Relaxed structures from a DFT study of flake-C13 adsorbed on Ru(0001)

They can include metastable forms and reference structures, such as a clean host or a free molecule. Learned potentials proposed many of the starting structures, and made any amorphous part.

A slab (C13Ru100), relaxed in rev-vdW-DF2 with the first 50 atoms held:
113
Lattice="13.5531 0 0 -6.7765 11.7373 0 0 0 22.5" pbc="T T F"
Ru 0 1.565 6
Ru 2.711 1.565 6
Ru 5.421 1.565 6
Ru 8.132 1.565 6
Ru 10.842 1.565 6
Ru -1.355 3.912 6
Ru 1.355 3.912 6
Ru 4.066 3.912 6
Ru 6.777 3.912 6
Ru 9.487 3.912 6
Ru -2.711 6.26 6
Ru 0 6.26 6
Ru 2.711 6.26 6
Ru 5.421 6.26 6
Ru 8.132 6.26 6
Ru -4.066 8.607 6
Ru -1.355 8.607 6
Ru 1.355 8.607 6
Ru 4.066 8.607 6
Ru 6.776 8.607 6
Ru -5.421 10.955 6
Ru -2.711 10.955 6
Ru 0 10.955 6
Ru 2.711 10.955 6
Ru 5.421 10.955 6
Ru 1.355 0.782 8.138
Ru 4.066 0.782 8.138
Ru 6.777 0.782 8.138
Ru 9.487 0.782 8.138
Ru 12.198 0.782 8.138
Ru 0 3.13 8.138
Ru 2.711 3.13 8.138
Ru 5.421 3.13 8.138
Ru 8.132 3.13 8.138
Ru 10.843 3.13 8.138
Ru -1.355 5.477 8.138
Ru 1.355 5.477 8.138
Ru 4.066 5.477 8.138
Ru 6.777 5.477 8.138
Ru 9.487 5.477 8.138
Ru -2.711 7.825 8.138
Ru 0 7.825 8.138
Ru 2.711 7.825 8.138
Ru 5.421 7.825 8.138
Ru 8.132 7.825 8.138
Ru -4.066 10.172 8.138
Ru -1.355 10.172 8.138
Ru 1.355 10.172 8.138
Ru 4.066 10.172 8.138
Ru 6.777 10.172 8.138
Ru 9.489 3.88 10.229
Ru 8.129 6.225 10.25
Ru -4.066 8.607 10.214
Ru -1.322 8.623 10.248
Ru -5.455 10.977 10.248
Ru 0.028 10.973 10.227
Ru 5.39 10.972 10.228
Ru -0.011 1.575 10.268
Ru 2.721 1.563 10.316
Ru 5.416 1.563 10.271
Ru 8.128 1.558 10.28
Ru 10.838 1.571 10.28
Ru -1.354 3.918 10.271
Ru 1.349 3.906 10.283
Ru 4.073 3.908 10.284
Ru 6.773 3.9 10.269
Ru -2.697 6.239 10.278
Ru -0.006 6.251 10.316
Ru 2.709 6.27 10.283
Ru 5.418 6.271 10.316
Ru 1.367 8.609 10.268
Ru 4.067 8.604 10.27
Ru 6.751 8.608 10.28
Ru -2.698 10.974 10.279
Ru 2.717 10.956 10.28
Ru 6.773 0.779 12.336
Ru 9.488 0.78 12.339
Ru 12.166 0.792 12.329
Ru -0.001 3.131 12.349
Ru 5.421 3.125 12.349
Ru 8.14 3.096 12.329
Ru 10.845 3.136 12.335
Ru -2.678 7.829 12.328
Ru 8.122 7.798 12.326
Ru -4.087 10.196 12.319
Ru 1.378 10.193 12.329
Ru 4.072 10.165 12.334
Ru 1.359 0.877 12.435
Ru 2.71 3.154 12.359
Ru 6.688 5.431 12.434
Ru 9.512 5.37 12.356
Ru 1.38 5.462 12.358
Ru 4.045 5.465 12.357
Ru 0.089 7.767 12.439
Ru 2.714 7.825 12.351
Ru -1.272 10.239 12.355
Ru 6.672 10.212 12.358
Ru 4.075 0.713 12.531
Ru -1.415 5.502 12.533
Ru 5.478 7.864 12.535
C 8.955 6.271 14.032
C 7.554 6.499 13.999
C -1.274 7.982 14.002
C -1.78 9.308 14.03
C -5.825 10.233 14.038
C -4.925 11.33 14
C -2.16 6.855 14.147
C 7.018 7.829 14.146
C -3.505 11.128 14.142
C -3.57 7.222 14.444
C 8.039 8.866 14.447
C -3.118 9.725 14.443
C -4.067 8.605 14.662

A slab (C13Ru100), relaxed in rev-vdW-DF2 with the first 50 atoms held:
113
Lattice="13.5531 0 0 -6.7765 11.7373 0 0 0 22.5" pbc="T T F"
Ru 0 1.565 6
Ru 2.711 1.565 6
Ru 5.421 1.565 6
Ru 8.132 1.565 6
Ru 10.842 1.565 6
Ru -1.355 3.912 6
Ru 1.355 3.912 6
Ru 4.066 3.912 6
Ru 6.777 3.912 6
Ru 9.487 3.912 6
Ru -2.711 6.26 6
Ru 0 6.26 6
Ru 2.711 6.26 6
Ru 5.421 6.26 6
Ru 8.132 6.26 6
Ru -4.066 8.607 6
Ru -1.355 8.607 6
Ru 1.355 8.607 6
Ru 4.066 8.607 6
Ru 6.776 8.607 6
Ru -5.421 10.955 6
Ru -2.711 10.955 6
Ru 0 10.955 6
Ru 2.711 10.955 6
Ru 5.421 10.955 6
Ru 1.355 0.782 8.138
Ru 4.066 0.782 8.138
Ru 6.777 0.782 8.138
Ru 9.487 0.782 8.138
Ru 12.198 0.782 8.138
Ru 0 3.13 8.138
Ru 2.711 3.13 8.138
Ru 5.421 3.13 8.138
Ru 8.132 3.13 8.138
Ru 10.843 3.13 8.138
Ru -1.355 5.477 8.138
Ru 1.355 5.477 8.138
Ru 4.066 5.477 8.138
Ru 6.777 5.477 8.138
Ru 9.487 5.477 8.138
Ru -2.711 7.825 8.138
Ru 0 7.825 8.138
Ru 2.711 7.825 8.138
Ru 5.421 7.825 8.138
Ru 8.132 7.825 8.138
Ru -4.066 10.172 8.138
Ru -1.355 10.172 8.138
Ru 1.355 10.172 8.138
Ru 4.066 10.172 8.138
Ru 6.777 10.172 8.138
Ru 8.096 1.583 10.247
Ru 10.843 1.565 10.214
Ru -1.327 3.932 10.25
Ru 1.384 3.927 10.229
Ru 6.746 3.931 10.228
Ru 4.064 8.574 10.227
Ru 5.425 10.918 10.247
Ru 0.024 1.563 10.278
Ru 2.707 1.561 10.271
Ru 5.407 1.569 10.268
Ru 4.059 3.913 10.28
Ru 9.473 3.934 10.28
Ru -2.722 6.257 10.316
Ru 0.008 6.269 10.269
Ru 2.714 6.266 10.28
Ru 5.423 6.254 10.28
Ru 8.136 6.261 10.27
Ru -4.075 8.603 10.283
Ru -1.348 8.603 10.284
Ru 1.354 8.612 10.271
Ru 6.781 8.596 10.269
Ru 0.006 10.946 10.316
Ru 2.7 10.934 10.279
Ru -5.417 10.964 10.316
Ru -2.708 10.963 10.283
Ru 4.064 0.782 12.349
Ru 9.455 0.789 12.319
Ru 12.21 0.752 12.329
Ru 2.706 3.124 12.335
Ru 5.396 3.153 12.329
Ru 10.86 3.151 12.327
Ru 1.389 5.487 12.329
Ru 4.068 5.478 12.339
Ru 6.786 5.475 12.334
Ru 0.004 7.826 12.35
Ru 2.711 7.829 12.335
Ru 5.414 7.794 12.329
Ru 6.696 0.731 12.435
Ru 0.104 3.161 12.355
Ru 8.046 3.2 12.357
Ru -1.359 5.576 12.435
Ru -2.71 7.848 12.357
Ru 8.133 7.821 12.351
Ru 4.05 10.067 12.354
Ru 6.871 10.124 12.439
Ru -4.041 10.158 12.358
Ru -1.377 10.161 12.359
Ru 1.304 0.821 12.533
Ru 9.482 5.409 12.534
Ru 1.419 10.198 12.531
C 8.053 0.945 14.001
C 8.555 2.272 14.036
C -0.955 3.192 14.031
C -1.853 4.292 13.999
C 4.601 10.97 14.03
C 6.003 11.195 14.002
C -0.24 0.788 14.148
C 10.281 4.091 14.146
C 2.162 11.553 14.142
C 10.347 0.183 14.441
C 12.289 1.825 14.442
C 9.893 2.687 14.445
C 10.843 1.565 14.658
